Relaxed structures from a DFT study of Ni on Ru's site at the prismatic ⟨a⟩ edge dislocation in Ru (P63/mmc)

They can include metastable forms and reference structures, such as a clean host or a free molecule. Learned potentials proposed many of the starting structures, and made any amorphous part.

The defect in the dipole's cell (NiRu647), relaxed in PBEsol with the first 420 atoms held:
648
Lattice="36.5623 0 0 1.2785 27.9945 0 0 0 8.4954" pbc="T T T"
Ru 16.396 1.511 0.001
Ru 13.59 1.647 0.001
Ru 35.95 1.571 0.001
Ru 2.203 1.706 0.001
Ru 5.069 1.844 0.001
Ru 10.767 1.772 0.001
Ru 7.897 1.909 0.001
Ru 20.654 3.629 0.001
Ru 17.89 3.741 0.001
Ru 31.65 3.666 0.001
Ru 34.426 3.784 0.001
Ru 0.657 3.914 0.001
Ru 15.121 3.865 0.001
Ru 12.313 3.998 0.001
Ru 3.474 4.056 0.001
Ru 9.509 4.143 0.001
Ru 6.395 4.243 0.001
Ru 22.066 5.915 0.001
Ru 24.777 5.869 0.001
Ru 27.488 5.876 0.001
Ru 30.207 5.932 0.001
Ru 19.352 6 0.001
Ru 32.933 6.026 0.001
Ru 16.627 6.112 0.001
Ru 35.669 6.143 0.001
Ru 13.882 6.231 0.001
Ru 1.887 6.271 0.001
Ru 4.671 6.44 0
Ru 8.126 6.424 0.002
Ru 11.076 6.373 0.001
Ru 23.445 8.224 0.001
Ru 26.122 8.202 0.002
Ru 28.802 8.229 0.001
Ru 20.774 8.295 0.001
Ru 31.477 8.304 0.001
Ru 18.115 8.397 0.001
Ru 34.137 8.417 0.001
Ru 15.479 8.521 0.001
Ru 36.764 8.554 0.001
Ru 2.775 8.739 0.001
Ru 12.884 8.674 0.001
Ru 5.314 8.927 0
Ru 10.343 8.872 0.001
Ru 7.816 8.973 0
Ru 24.787 10.545 0.002
Ru 27.44 10.544 0.001
Ru 22.142 10.601 0.001
Ru 30.089 10.6 0.002
Ru 19.509 10.702 0.001
Ru 32.725 10.705 0.001
Ru 16.89 10.828 0.001
Ru 35.343 10.842 0.001
Ru 1.378 11.002 0.001
Ru 14.286 10.968 0.001
Ru 11.699 11.111 0
Ru 3.963 11.15 0
Ru 9.12 11.232 0
Ru 6.54 11.268 0
Ru 20.863 13.015 0.002
Ru 18.256 13.143 0.001
Ru 33.964 13.14 0.001
Ru 15.657 13.281 0.001
Ru 36.562 13.297 0.001
Ru 2.6 13.446 0.001
Ru 13.059 13.422 0.001
Ru 10.453 13.534 0
Ru 5.211 13.555 0
Ru 7.834 13.588 0
Ru 17.01 15.596 0.001
Ru 1.245 15.732 0.001
Ru 14.404 15.726 0.001
Ru 3.868 15.844 0.001
Ru 11.784 15.834 0.001
Ru 6.508 15.903 0
Ru 9.151 15.898 0
Ru 15.769 18.034 0.001
Ru 2.503 18.141 0.001
Ru 13.133 18.141 0.001
Ru 5.159 18.216 0.001
Ru 7.822 18.243 0
Ru 10.483 18.217 0.001
Ru 14.523 20.439 0.001
Ru 3.776 20.514 0.001
Ru 11.845 20.524 0.001
Ru 6.469 20.566 0.001
Ru 9.158 20.57 0.001
Ru 15.982 22.708 0.001
Ru 2.343 22.786 0.001
Ru 13.249 22.813 0.001
Ru 5.077 22.868 0.001
Ru 7.804 22.904 0.001
Ru 10.526 22.884 0.001
Ru 3.651 25.136 0.001
Ru 14.694 25.067 0.001
Ru 6.417 25.216 0.001
Ru 9.171 25.229 0.001
Ru 11.925 25.176 0.001
Ru 16.175 27.292 0.001
Ru 2.173 27.36 0.001
Ru 13.38 27.418 0.001
Ru 4.981 27.483 0.001
Ru 10.567 27.534 0.001
Ru 7.786 27.562 0.001
Ru 14.957 0.839 2.125
Ru 0.827 0.902 2.125
Ru 3.659 1.037 2.125
Ru 12.157 0.965 2.125
Ru 6.496 1.134 2.125
Ru 9.307 1.102 2.125
Ru 19.245 2.928 2.125
Ru 16.472 3.05 2.125
Ru 33.07 2.978 2.125
Ru 35.86 3.106 2.125
Ru 2.108 3.243 2.125
Ru 13.678 3.187 2.125
Ru 10.872 3.315 2.124
Ru 4.968 3.399 2.125
Ru 7.934 3.515 2.124
Ru 23.413 5.112 2.125
Ru 26.134 5.093 2.125
Ru 28.861 5.13 2.125
Ru 20.689 5.183 2.125
Ru 31.595 5.213 2.125
Ru 17.957 5.288 2.125
Ru 34.339 5.323 2.125
Ru 0.541 5.446 2.125
Ru 15.217 5.404 2.125
Ru 12.43 5.527 2.125
Ru 3.346 5.568 2.125
Ru 6.318 5.638 2.125
Ru 9.603 5.611 2.124
Ru 24.779 7.427 2.125
Ru 27.469 7.432 2.125
Ru 22.092 7.472 2.125
Ru 30.161 7.484 2.125
Ru 19.414 7.556 2.125
Ru 32.845 7.577 2.125
Ru 16.748 7.666 2.125
Ru 35.508 7.695 2.125
Ru 1.57 7.84 2.125
Ru 14.112 7.795 2.125
Ru 4.108 8.04 2.125
Ru 6.596 8.019 2.122
Ru 11.534 7.96 2.124
Ru 9.025 8.075 2.125
Ru 23.453 9.779 2.125
Ru 26.115 9.755 2.125
Ru 28.778 9.782 2.125
Ru 20.803 9.855 2.125
Ru 31.433 9.858 2.125
Ru 18.169 9.961 2.125
Ru 34.069 9.974 2.125
Ru 15.552 10.085 2.125
Ru 36.681 10.11 2.125
Ru 12.957 10.219 2.124
Ru 2.706 10.267 2.124
Ru 5.28 10.43 2.124
Ru 10.38 10.374 2.124
Ru 7.823 10.495 2.124
Ru 24.786 12.099 2.125
Ru 22.152 12.162 2.125
Ru 19.533 12.269 2.125
Ru 32.691 12.267 2.125
Ru 16.926 12.399 2.125
Ru 35.298 12.409 2.125
Ru 14.328 12.541 2.125
Ru 1.331 12.571 2.125
Ru 3.927 12.704 2.124
Ru 11.735 12.678 2.124
Ru 6.529 12.803 2.124
Ru 9.135 12.777 2.124
Ru 18.28 14.714 2.125
Ru 15.679 14.852 2.125
Ru 36.534 14.86 2.125
Ru 2.579 14.997 2.124
Ru 13.073 14.981 2.124
Ru 5.198 15.096 2.124
Ru 7.83 15.126 2.124
Ru 10.457 15.081 2.124
Ru 17.046 17.167 2.125
Ru 1.212 17.295 2.125
Ru 14.427 17.294 2.125
Ru 3.847 17.399 2.124
Ru 11.796 17.395 2.124
Ru 6.497 17.454 2.124
Ru 9.149 17.451 2.124
Ru 15.822 19.598 2.125
Ru 2.46 19.695 2.125
Ru 13.163 19.7 2.124
Ru 5.136 19.769 2.124
Ru 7.815 19.795 2.124
Ru 10.493 19.772 2.124
Ru 14.585 21.995 2.125
Ru 3.73 22.066 2.125
Ru 6.45 22.121 2.124
Ru 9.16 22.127 2.124
Ru 11.872 22.081 2.124
Ru 2.289 24.333 2.125
Ru 16.049 24.255 2.125
Ru 5.052 24.422 2.124
Ru 10.537 24.442 2.125
Ru 13.284 24.367 2.125
Ru 7.796 24.463 2.124
Ru 17.544 26.485 2.125
Ru 14.748 26.611 2.125
Ru 37.363 26.559 2.125
Ru 3.606 26.682 2.125
Ru 11.949 26.733 2.125
Ru 6.4 26.777 2.125
Ru 9.174 26.795 2.124
Ru 16.396 1.511 4.249
Ru 13.59 1.647 4.249
Ru 35.95 1.571 4.249
Ru 2.203 1.706 4.249
Ru 5.069 1.844 4.248
Ru 10.767 1.772 4.249
Ru 7.897 1.909 4.248
Ru 20.654 3.629 4.249
Ru 17.89 3.741 4.249
Ru 31.65 3.666 4.249
Ru 34.426 3.784 4.249
Ru 0.657 3.914 4.249
Ru 15.121 3.864 4.249
Ru 12.313 3.998 4.249
Ru 3.474 4.056 4.248
Ru 9.509 4.143 4.249
Ru 6.395 4.243 4.249
Ru 22.066 5.915 4.249
Ru 24.777 5.869 4.249
Ru 27.488 5.876 4.249
Ru 30.207 5.932 4.249
Ru 19.352 6 4.249
Ru 32.933 6.026 4.249
Ru 16.627 6.112 4.249
Ru 35.669 6.143 4.249
Ru 13.882 6.231 4.248
Ru 1.887 6.271 4.248
Ru 4.671 6.439 4.248
Ru 8.126 6.424 4.25
Ru 11.076 6.373 4.249
Ru 23.445 8.224 4.249
Ru 26.122 8.202 4.249
Ru 28.802 8.229 4.249
Ru 20.774 8.295 4.249
Ru 31.477 8.304 4.249
Ru 18.115 8.397 4.249
Ru 34.137 8.417 4.249
Ru 15.479 8.521 4.249
Ru 36.764 8.554 4.249
Ru 2.775 8.739 4.248
Ru 12.884 8.674 4.248
Ru 5.314 8.927 4.248
Ru 10.343 8.872 4.249
Ru 7.816 8.973 4.247
Ru 24.787 10.545 4.249
Ru 27.44 10.544 4.249
Ru 22.142 10.601 4.249
Ru 30.089 10.6 4.249
Ru 19.509 10.702 4.249
Ru 32.725 10.705 4.249
Ru 16.89 10.828 4.249
Ru 35.343 10.842 4.249
Ru 1.378 11.002 4.248
Ru 14.286 10.968 4.249
Ru 11.699 11.111 4.248
Ru 3.963 11.15 4.248
Ru 9.12 11.232 4.248
Ru 6.54 11.268 4.248
Ru 20.863 13.015 4.249
Ru 18.256 13.143 4.249
Ru 33.964 13.14 4.249
Ru 15.657 13.281 4.249
Ru 36.562 13.297 4.249
Ru 2.6 13.446 4.248
Ru 13.059 13.422 4.248
Ru 10.453 13.534 4.248
Ru 5.211 13.555 4.248
Ru 7.834 13.588 4.248
Ru 17.01 15.596 4.249
Ru 1.245 15.732 4.248
Ru 14.404 15.726 4.248
Ru 3.868 15.844 4.248
Ru 11.784 15.834 4.248
Ru 6.508 15.903 4.248
Ru 9.151 15.898 4.248
Ru 15.769 18.034 4.249
Ru 2.503 18.141 4.248
Ru 13.133 18.141 4.248
Ru 5.159 18.216 4.248
Ru 7.822 18.243 4.248
Ru 10.483 18.217 4.248
Ru 14.523 20.439 4.248
Ru 3.776 20.514 4.248
Ru 11.845 20.524 4.248
Ru 6.469 20.566 4.248
Ru 9.158 20.57 4.248
Ru 15.982 22.708 4.249
Ru 2.343 22.786 4.249
Ru 13.249 22.813 4.248
Ru 5.077 22.868 4.248
Ru 7.804 22.904 4.248
Ru 10.526 22.884 4.248
Ru 3.651 25.136 4.249
Ru 14.694 25.067 4.249
Ru 6.417 25.216 4.248
Ru 9.171 25.229 4.248
Ru 11.925 25.176 4.248
Ru 16.175 27.292 4.249
Ru 2.173 27.36 4.249
Ru 13.38 27.418 4.249
Ru 4.981 27.483 4.249
Ru 10.567 27.534 4.248
Ru 7.786 27.562 4.248
Ru 14.957 0.839 6.372
Ru 0.827 0.902 6.372
Ru 3.659 1.037 6.372
Ru 12.157 0.965 6.373
Ru 6.496 1.134 6.372
Ru 9.307 1.102 6.372
Ru 19.245 2.928 6.373
Ru 16.472 3.05 6.373
Ru 33.07 2.978 6.373
Ru 35.86 3.106 6.372
Ru 2.108 3.243 6.372
Ru 13.678 3.187 6.373
Ru 10.872 3.315 6.372
Ru 4.968 3.399 6.372
Ru 7.934 3.515 6.372
Ru 23.413 5.112 6.373
Ru 26.134 5.093 6.373
Ru 28.861 5.13 6.373
Ru 20.689 5.183 6.373
Ru 31.595 5.213 6.373
Ru 17.957 5.288 6.373
Ru 34.339 5.323 6.372
Ru 0.541 5.446 6.372
Ru 15.217 5.404 6.373
Ru 12.43 5.527 6.373
Ru 3.346 5.568 6.373
Ru 6.318 5.638 6.373
Ru 9.602 5.611 6.372
Ru 24.779 7.427 6.373
Ru 27.469 7.432 6.373
Ru 22.092 7.472 6.373
Ru 30.161 7.484 6.373
Ru 19.414 7.556 6.373
Ru 32.845 7.577 6.372
Ru 16.748 7.666 6.373
Ru 35.508 7.695 6.373
Ru 1.57 7.84 6.373
Ru 14.112 7.795 6.372
Ru 4.108 8.04 6.372
Ru 6.596 8.019 6.37
Ru 11.534 7.96 6.372
Ru 9.025 8.075 6.372
Ru 23.453 9.779 6.373
Ru 26.115 9.755 6.373
Ru 28.778 9.782 6.373
Ru 20.803 9.855 6.373
Ru 31.433 9.858 6.373
Ru 18.169 9.961 6.373
Ru 34.069 9.974 6.373
Ru 15.552 10.085 6.372
Ru 36.681 10.11 6.372
Ru 12.957 10.219 6.372
Ru 2.706 10.267 6.372
Ru 5.28 10.43 6.371
Ru 10.38 10.374 6.372
Ru 7.823 10.495 6.371
Ru 24.786 12.099 6.373
Ru 22.152 12.162 6.373
Ru 19.533 12.269 6.373
Ru 32.691 12.267 6.373
Ru 16.926 12.399 6.372
Ru 35.298 12.409 6.372
Ru 14.328 12.541 6.372
Ru 1.331 12.571 6.372
Ru 3.927 12.704 6.372
Ru 11.735 12.678 6.372
Ru 6.529 12.803 6.371
Ru 9.135 12.777 6.371
Ru 18.28 14.714 6.372
Ru 15.679 14.852 6.372
Ru 36.534 14.86 6.372
Ru 2.579 14.997 6.372
Ru 13.073 14.981 6.372
Ru 5.198 15.096 6.371
Ru 7.83 15.126 6.372
Ru 10.457 15.081 6.371
Ru 17.046 17.167 6.372
Ru 1.212 17.295 6.372
Ru 14.427 17.294 6.372
Ru 3.847 17.399 6.372
Ru 11.796 17.395 6.372
Ru 6.497 17.454 6.372
Ru 9.149 17.451 6.372
Ru 15.822 19.598 6.372
Ru 2.46 19.695 6.372
Ru 13.163 19.7 6.372
Ru 5.136 19.769 6.372
Ru 7.815 19.795 6.372
Ru 10.493 19.772 6.372
Ru 14.585 21.995 6.372
Ru 3.73 22.066 6.372
Ru 6.45 22.121 6.372
Ru 9.16 22.127 6.372
Ru 11.872 22.081 6.372
Ru 2.289 24.333 6.372
Ru 16.049 24.255 6.372
Ru 5.052 24.422 6.372
Ru 10.537 24.442 6.372
Ru 13.284 24.367 6.372
Ru 7.796 24.463 6.372
Ru 17.544 26.485 6.372
Ru 14.748 26.611 6.372
Ru 37.363 26.559 6.372
Ru 3.606 26.682 6.372
Ru 11.949 26.733 6.372
Ru 6.4 26.777 6.372
Ru 9.174 26.795 6.372
Ru 24.765 1.206 0.001
Ru 27.539 1.223 0.001
Ru 21.983 1.268 0.001
Ru 30.333 1.313 0.001
Ru 19.191 1.384 0.001
Ru 33.135 1.437 0.001
Ru 26.142 3.535 0.001
Ru 23.401 3.554 0.001
Ru 28.888 3.575 0.001
Ru 23.48 12.919 0.002
Ru 26.107 12.875 0.001
Ru 28.737 12.905 0.002
Ru 31.357 13.001 0.001
Ru 24.806 15.227 0.002
Ru 27.408 15.204 0.002
Ru 22.205 15.32 0.001
Ru 30.01 15.292 0.002
Ru 32.607 15.427 0.001
Ru 19.61 15.454 0.001
Ru 35.201 15.588 0.001
Ru 26.124 17.542 0.002
Ru 23.564 17.628 0.002
Ru 28.662 17.577 0.002
Ru 31.232 17.728 0.002
Ru 20.984 17.776 0.001
Ru 18.387 17.91 0.001
Ru 33.82 17.886 0.001
Ru 36.431 18.026 0.001
Ru 24.925 19.936 0.001
Ru 22.412 20.039 0.002
Ru 27.371 20.019 0.003
Ru 29.837 19.966 0.001
Ru 19.829 20.2 0.001
Ru 32.373 20.151 0.001
Ru 17.19 20.329 0.001
Ru 34.991 20.303 0.001
Ru 1.092 20.423 0.001
Ru 24.32 22.393 0.001
Ni 27.534 22.441 0.001
Ru 30.602 22.418 0.001
Ru 21.521 22.47 0.001
Ru 33.371 22.55 0.001
Ru 18.723 22.59 0.001
Ru 36.158 22.675 0.001
Ru 25.964 24.513 0.002
Ru 28.963 24.575 0.001
Ru 23.072 24.685 0.002
Ru 20.259 24.807 0.001
Ru 31.813 24.751 0.001
Ru 17.468 24.944 0.001
Ru 34.637 24.887 0.001
Ru 37.428 25.02 0.001
Ru 24.632 26.893 0.001
Ru 27.44 26.861 0.001
Ru 30.261 26.945 0.001
Ru 21.782 27.03 0.001
Ru 33.105 27.089 0.001
Ru 18.982 27.156 0.001
Ru 35.918 27.225 0.001
Ru 25.894 21.602 2.037
Ru 26.154 0.44 2.123
Ru 23.365 0.468 2.123
Ru 28.954 0.51 2.124
Ru 20.56 0.578 2.125
Ru 31.762 0.633 2.125
Ru 17.763 0.703 2.125
Ru 34.576 0.769 2.125
Ru 22.013 2.823 2.125
Ru 24.768 2.77 2.125
Ru 27.523 2.784 2.125
Ru 30.288 2.861 2.125
Ru 27.429 12.097 2.126
Ru 30.068 12.156 2.125
Ru 26.104 14.413 2.124
Ru 28.725 14.446 2.125
Ru 23.487 14.467 2.125
Ru 20.879 14.574 2.125
Ru 31.337 14.551 2.125
Ru 33.937 14.699 2.125
Ru 27.399 16.74 2.124
Ru 24.824 16.773 2.124
Ru 29.977 16.843 2.125
Ru 22.243 16.887 2.125
Ru 19.653 17.027 2.125
Ru 32.56 16.997 2.125
Ru 35.158 17.154 2.125
Ru 26.128 19.046 2.131
Ru 23.599 19.124 2.128
Ru 28.636 19.069 2.132
Ru 31.174 19.243 2.127
Ru 21.055 19.32 2.124
Ru 33.74 19.44 2.125
Ru 18.459 19.473 2.125
Ru 36.364 19.583 2.125
Ru 22.865 21.619 2.139
Ru 29.12 21.587 2.084
Ru 32.041 21.711 2.134
Ru 20.064 21.764 2.124
Ru 17.312 21.883 2.125
Ru 34.817 21.857 2.124
Ru 1.002 21.973 2.125
Ru 24.448 23.848 2.129
Ru 27.509 23.778 2.124
Ru 30.444 23.917 2.128
Ru 21.626 23.996 2.128
Ru 18.821 24.13 2.124
Ru 33.269 24.081 2.128
Ru 36.07 24.213 2.124
Ru 26.03 26.111 2.124
Ru 28.866 26.149 2.124
Ru 23.175 26.222 2.128
Ru 20.35 26.347 2.125
Ru 31.719 26.283 2.127
Ru 34.546 26.422 2.125
Ru 24.764 1.207 4.249
Ru 27.54 1.224 4.249
Ru 21.984 1.269 4.249
Ru 30.332 1.313 4.249
Ru 19.192 1.383 4.249
Ru 33.134 1.436 4.249
Ru 26.142 3.536 4.249
Ru 23.401 3.555 4.249
Ru 28.889 3.576 4.249
Ru 23.48 12.919 4.249
Ru 26.106 12.873 4.249
Ru 28.738 12.904 4.249
Ru 31.357 13.001 4.249
Ru 24.804 15.225 4.249
Ru 27.407 15.203 4.249
Ru 22.204 15.321 4.249
Ru 30.011 15.29 4.249
Ru 32.607 15.428 4.249
Ru 19.61 15.453 4.249
Ru 35.201 15.588 4.249
Ru 26.12 17.521 4.25
Ru 23.562 17.622 4.249
Ru 28.663 17.559 4.25
Ru 31.232 17.725 4.249
Ru 20.982 17.777 4.249
Ru 18.386 17.909 4.249
Ru 33.82 17.888 4.249
Ru 36.431 18.025 4.249
Ru 22.4 20.026 4.249
Ru 24.913 19.951 4.248
Ru 29.836 19.977 4.249
Ru 32.376 20.146 4.249
Ru 19.827 20.198 4.249
Ru 17.19 20.328 4.249
Ru 34.992 20.303 4.249
Ru 1.092 20.423 4.249
Ru 24.419 22.388 4.249
Ru 27.515 22.384 4.248
Ru 30.535 22.418 4.249
Ru 21.506 22.468 4.249
Ru 18.728 22.59 4.249
Ru 33.384 22.55 4.249
Ru 36.154 22.675 4.249
Ru 25.992 24.535 4.249
Ru 28.946 24.589 4.249
Ru 23.086 24.668 4.249
Ru 31.806 24.742 4.249
Ru 20.259 24.809 4.249
Ru 17.469 24.943 4.248
Ru 34.637 24.889 4.249
Ru 37.427 25.019 4.249
Ru 24.625 26.906 4.249
Ru 27.44 26.875 4.249
Ru 21.785 27.027 4.249
Ru 30.266 26.954 4.249
Ru 33.104 27.088 4.249
Ru 18.981 27.156 4.249
Ru 35.919 27.226 4.249
Ru 27.365 19.982 4.251
Ru 26.154 0.44 6.375
Ru 23.365 0.468 6.375
Ru 28.954 0.51 6.374
Ru 20.56 0.577 6.373
Ru 31.762 0.633 6.373
Ru 17.763 0.703 6.372
Ru 34.576 0.769 6.373
Ru 22.013 2.823 6.373
Ru 24.768 2.77 6.373
Ru 27.523 2.784 6.373
Ru 30.288 2.86 6.373
Ru 27.429 12.097 6.373
Ru 30.068 12.155 6.373
Ru 26.104 14.413 6.374
Ru 28.725 14.446 6.374
Ru 23.487 14.467 6.373
Ru 20.879 14.574 6.373
Ru 31.337 14.551 6.373
Ru 33.937 14.7 6.373
Ru 27.399 16.74 6.375
Ru 24.824 16.773 6.374
Ru 29.977 16.843 6.373
Ru 22.243 16.887 6.373
Ru 19.652 17.027 6.373
Ru 32.56 16.997 6.373
Ru 35.158 17.154 6.373
Ru 26.128 19.046 6.368
Ru 23.599 19.124 6.37
Ru 28.636 19.069 6.367
Ru 31.174 19.243 6.372
Ru 21.055 19.32 6.374
Ru 33.74 19.44 6.373
Ru 18.459 19.473 6.373
Ru 36.364 19.583 6.373
Ru 22.865 21.619 6.358
Ru 29.119 21.588 6.417
Ru 32.041 21.711 6.365
Ru 20.064 21.764 6.374
Ru 17.312 21.883 6.372
Ru 34.817 21.857 6.374
Ru 1.002 21.973 6.372
Ru 24.448 23.848 6.368
Ru 27.509 23.778 6.373
Ru 30.445 23.917 6.371
Ru 21.626 23.996 6.369
Ru 18.821 24.13 6.373
Ru 33.269 24.082 6.37
Ru 36.07 24.213 6.373
Ru 26.03 26.111 6.374
Ru 28.866 26.149 6.374
Ru 23.176 26.222 6.369
Ru 20.35 26.347 6.372
Ru 31.719 26.283 6.371
Ru 34.546 26.422 6.373
Ru 25.896 21.602 6.458
